Relaxed structures from a DFT study of SiHF3 adsorbed on Si-terminated hexagonal MoSi2(10-11)

They can include metastable forms and reference structures, such as a clean host or a free molecule. Learned potentials proposed many of the starting structures, and made any amorphous part.

A slab (F3HMo18Si43), relaxed in rev-vdW-DF2 with the first 27 atoms held:
65
Lattice="10.3614 0 0 -1.1248 10.3002 0 0 0 25" pbc="T T F"
Si 4.466 0.665 6
Si 9.451 2.389 6.018
Si 7.545 4.098 6
Si 2.169 5.822 6.018
Si 0.262 7.532 6
Si 5.248 9.255 6.018
Si 1.502 1.751 6.596
Si 4.58 5.184 6.596
Si 7.659 8.617 6.596
Si 7.383 1.099 7.139
Mo 5.476 2.832 7.148
Si 0.1 4.532 7.139
Mo 8.555 6.265 7.148
Si 3.179 7.965 7.139
Mo 1.273 9.699 7.148
Mo 9.818 0.487 7.717
Mo 2.536 3.92 7.717
Mo 5.614 7.354 7.717
Si 3.408 1.566 8.296
Mo 8.417 3.292 8.287
Si 6.487 4.999 8.296
Mo 1.134 6.726 8.287
Si -0.796 8.433 8.296
Mo 4.213 10.159 8.287
Si 0.491 2.657 8.839
Si 3.57 6.09 8.839
Si 6.649 9.524 8.839
Si 1.391 0.373 9.373
Si 6.364 2.105 9.431
Si 4.47 3.806 9.374
Si 9.443 5.538 9.431
Si 7.549 7.239 9.373
Si 2.161 8.972 9.429
Si 8.769 1.482 10.085
Si 1.486 4.914 10.085
Si 4.566 8.346 10.082
Mo 2.342 2.558 10.479
Mo 5.421 5.991 10.478
Mo 8.5 9.425 10.478
Si 4.274 0.842 10.588
Si 7.353 4.274 10.591
Si 0.071 7.707 10.588
Mo 6.703 0.191 11.18
Mo 9.782 3.625 11.182
Mo 2.5 7.059 11.18
Mo 5.258 3.055 11.615
Mo 8.338 6.488 11.615
Mo 1.056 9.921 11.612
Si 0.319 1.281 11.833
Si 3.395 4.715 11.833
Si 6.473 8.146 11.832
Si 7.658 2.407 12.233
Si 0.377 5.841 12.232
Si 3.456 9.273 12.223
Si 8.777 0.021 12.828
Si 3.225 1.737 12.826
Si 1.494 3.455 12.83
Si 6.306 5.174 12.826
Si 4.57 6.885 12.829
Si 9.383 8.604 12.82
F 1.331 7.297 15.384
F 3.152 9.102 15.521
H 0.722 9.713 15.791
Si 1.721 8.676 16.068
F 1.856 8.423 17.627

A slab (F3HMo18Si43), relaxed in rev-vdW-DF2 with the first 27 atoms held:
65
Lattice="10.3614 0 0 -1.1248 10.3002 0 0 0 25" pbc="T T F"
Si 4.466 0.665 6
Si 9.451 2.389 6.018
Si 7.545 4.098 6
Si 2.169 5.822 6.018
Si 0.262 7.532 6
Si 5.248 9.255 6.018
Si 1.502 1.751 6.596
Si 4.58 5.184 6.596
Si 7.659 8.617 6.596
Si 7.383 1.099 7.139
Mo 5.476 2.832 7.148
Si 0.1 4.532 7.139
Mo 8.555 6.265 7.148
Si 3.179 7.965 7.139
Mo 1.273 9.699 7.148
Mo 9.818 0.487 7.717
Mo 2.536 3.92 7.717
Mo 5.614 7.354 7.717
Si 3.408 1.566 8.296
Mo 8.417 3.292 8.287
Si 6.487 4.999 8.296
Mo 1.134 6.726 8.287
Si -0.796 8.433 8.296
Mo 4.213 10.159 8.287
Si 0.491 2.657 8.839
Si 3.57 6.09 8.839
Si 6.649 9.524 8.839
Si 1.392 0.373 9.373
Si 6.365 2.105 9.429
Si 4.47 3.806 9.373
Si 9.443 5.538 9.431
Si 7.549 7.24 9.374
Si 2.161 8.971 9.431
Si 8.77 1.479 10.082
Si 1.486 4.915 10.085
Si 4.565 8.348 10.084
Mo 2.343 2.558 10.478
Mo 5.421 5.991 10.479
Mo 8.5 9.424 10.477
Si 4.275 0.841 10.588
Si 7.353 4.276 10.589
Si 0.071 7.707 10.591
Mo 6.704 0.193 11.179
Mo 9.782 3.624 11.181
Mo 2.499 7.059 11.182
Mo 5.26 3.054 11.612
Mo 8.337 6.488 11.615
Mo 1.056 9.921 11.614
Si 0.316 1.279 11.832
Si 3.398 4.715 11.833
Si 6.474 8.148 11.833
Si 7.66 2.406 12.224
Si 0.375 5.84 12.233
Si 3.456 9.274 12.231
Si 8.774 0.018 12.828
Si 3.225 1.736 12.82
Si 1.495 3.454 12.828
Si 6.303 5.17 12.826
Si 4.574 6.889 12.83
Si 9.384 8.607 12.826
F 5.529 0.295 15.382
F 7.361 2.091 15.511
H 4.936 2.711 15.801
Si 5.933 1.67 16.068
F 6.079 1.411 17.624

A slab (F3HMo18Si43), relaxed in rev-vdW-DF2 with the first 27 atoms held:
65
Lattice="10.3614 0 0 -1.1248 10.3002 0 0 0 25" pbc="T T F"
Si 4.466 0.665 6
Si 9.451 2.389 6.018
Si 7.545 4.098 6
Si 2.169 5.822 6.018
Si 0.262 7.532 6
Si 5.248 9.255 6.018
Si 1.502 1.751 6.596
Si 4.58 5.184 6.596
Si 7.659 8.617 6.596
Si 7.383 1.099 7.139
Mo 5.476 2.832 7.148
Si 0.1 4.532 7.139
Mo 8.555 6.265 7.148
Si 3.179 7.965 7.139
Mo 1.273 9.699 7.148
Mo 9.818 0.487 7.717
Mo 2.536 3.92 7.717
Mo 5.614 7.354 7.717
Si 3.408 1.566 8.296
Mo 8.417 3.292 8.287
Si 6.487 4.999 8.296
Mo 1.134 6.726 8.287
Si -0.796 8.433 8.296
Mo 4.213 10.159 8.287
Si 0.491 2.657 8.839
Si 3.57 6.09 8.839
Si 6.649 9.524 8.839
Si 1.392 0.373 9.373
Si 6.364 2.105 9.431
Si 4.47 3.806 9.373
Si 9.443 5.538 9.431
Si 7.549 7.24 9.374
Si 2.161 8.972 9.43
Si 8.768 1.481 10.085
Si 1.486 4.915 10.085
Si 4.565 8.348 10.085
Mo 2.342 2.559 10.478
Mo 5.421 5.991 10.478
Mo 8.501 9.425 10.476
Si 4.275 0.842 10.588
Si 7.353 4.274 10.59
Si 0.07 7.708 10.59
Mo 6.704 0.191 11.182
Mo 9.781 3.626 11.181
Mo 2.5 7.059 11.182
Mo 5.258 3.054 11.614
Mo 8.338 6.488 11.615
Mo 1.056 9.922 11.613
Si 0.32 1.283 11.831
Si 3.396 4.715 11.831
Si 6.475 8.147 11.834
Si 7.658 2.408 12.233
Si 0.376 5.84 12.233
Si 3.455 9.275 12.229
Si 8.781 0.022 12.822
Si 3.226 1.735 12.824
Si 1.495 3.454 12.828
Si 6.306 5.171 12.826
Si 4.573 6.887 12.829
Si 9.385 8.607 12.826
F 6.629 1.413 15.527
F 3.491 10.106 15.563
F 5.878 9.175 15.732
Si 6.061 0.075 16.162
H 5.998 0.187 17.622

A slab (F3HMo18Si43), relaxed in rev-vdW-DF2 with the first 27 atoms held:
65
Lattice="10.3614 0 0 -1.1248 10.3002 0 0 0 25" pbc="T T F"
Si 4.466 0.665 6
Si 9.451 2.389 6.018
Si 7.545 4.098 6
Si 2.169 5.822 6.018
Si 0.262 7.532 6
Si 5.248 9.255 6.018
Si 1.502 1.751 6.596
Si 4.58 5.184 6.596
Si 7.659 8.617 6.596
Si 7.383 1.099 7.139
Mo 5.476 2.832 7.148
Si 0.1 4.532 7.139
Mo 8.555 6.265 7.148
Si 3.179 7.965 7.139
Mo 1.273 9.699 7.148
Mo 9.818 0.487 7.717
Mo 2.536 3.92 7.717
Mo 5.614 7.354 7.717
Si 3.408 1.566 8.296
Mo 8.417 3.292 8.287
Si 6.487 4.999 8.296
Mo 1.134 6.726 8.287
Si -0.796 8.433 8.296
Mo 4.213 10.159 8.287
Si 0.491 2.657 8.839
Si 3.57 6.09 8.839
Si 6.649 9.524 8.839
Si 1.391 0.373 9.373
Si 6.364 2.105 9.431
Si 4.47 3.806 9.374
Si 9.443 5.538 9.431
Si 7.549 7.239 9.373
Si 2.161 8.972 9.429
Si 8.769 1.481 10.085
Si 1.486 4.914 10.084
Si 4.566 8.346 10.082
Mo 2.342 2.558 10.479
Mo 5.422 5.991 10.477
Mo 8.5 9.425 10.478
Si 4.274 0.842 10.588
Si 7.353 4.274 10.59
Si 0.071 7.707 10.588
Mo 6.703 0.191 11.18
Mo 9.782 3.625 11.182
Mo 2.5 7.059 11.179
Mo 5.258 3.055 11.615
Mo 8.338 6.488 11.615
Mo 1.056 9.921 11.612
Si 0.319 1.281 11.833
Si 3.395 4.715 11.834
Si 6.473 8.146 11.832
Si 7.658 2.407 12.233
Si 0.377 5.84 12.231
Si 3.457 9.273 12.224
Si 8.777 0.021 12.828
Si 3.225 1.736 12.826
Si 1.495 3.455 12.83
Si 6.306 5.173 12.826
Si 4.57 6.885 12.828
Si 9.383 8.604 12.82
F 1.363 7.198 15.361
F 3.171 9.016 15.52
H 0.737 9.601 15.81
Si 1.746 8.569 16.066
F 1.89 8.291 17.62

A slab (F3HMo18Si43), relaxed in rev-vdW-DF2 with the first 27 atoms held:
65
Lattice="10.3614 0 0 -1.1248 10.3002 0 0 0 25" pbc="T T F"
Si 4.466 0.665 6
Si 9.451 2.389 6.018
Si 7.545 4.098 6
Si 2.169 5.822 6.018
Si 0.262 7.532 6
Si 5.248 9.255 6.018
Si 1.502 1.751 6.596
Si 4.58 5.184 6.596
Si 7.659 8.617 6.596
Si 7.383 1.099 7.139
Mo 5.476 2.832 7.148
Si 0.1 4.532 7.139
Mo 8.555 6.265 7.148
Si 3.179 7.965 7.139
Mo 1.273 9.699 7.148
Mo 9.818 0.487 7.717
Mo 2.536 3.92 7.717
Mo 5.614 7.354 7.717
Si 3.408 1.566 8.296
Mo 8.417 3.292 8.287
Si 6.487 4.999 8.296
Mo 1.134 6.726 8.287
Si -0.796 8.433 8.296
Mo 4.213 10.159 8.287
Si 0.491 2.657 8.839
Si 3.57 6.09 8.839
Si 6.649 9.524 8.839
Si 1.391 0.373 9.374
Si 6.364 2.104 9.431
Si 4.471 3.806 9.373
Si 9.443 5.538 9.43
Si 7.549 7.24 9.373
Si 2.161 8.972 9.431
Si 8.768 1.481 10.084
Si 1.487 4.913 10.082
Si 4.565 8.348 10.085
Mo 2.343 2.557 10.478
Mo 5.421 5.992 10.477
Mo 8.5 9.425 10.479
Si 4.275 0.84 10.59
Si 7.353 4.274 10.589
Si 0.071 7.709 10.588
Mo 6.704 0.191 11.182
Mo 9.783 3.626 11.179
Mo 2.5 7.057 11.18
Mo 5.26 3.055 11.615
Mo 8.338 6.487 11.613
Mo 1.055 9.921 11.615
Si 0.316 1.281 11.833
Si 3.396 4.714 11.832
Si 6.476 8.147 11.833
Si 7.66 2.407 12.231
Si 0.378 5.84 12.224
Si 3.455 9.272 12.232
Si 8.778 0.02 12.83
Si 3.228 1.739 12.825
Si 1.493 3.452 12.826
Si 6.307 5.172 12.823
Si 4.574 6.886 12.829
Si 9.383 8.601 12.827
F 8.702 3.747 15.366
F 0.131 5.588 15.54
F 8.032 6.141 16.048
Si 9.153 5.03 16.184
H 9.371 4.686 17.593
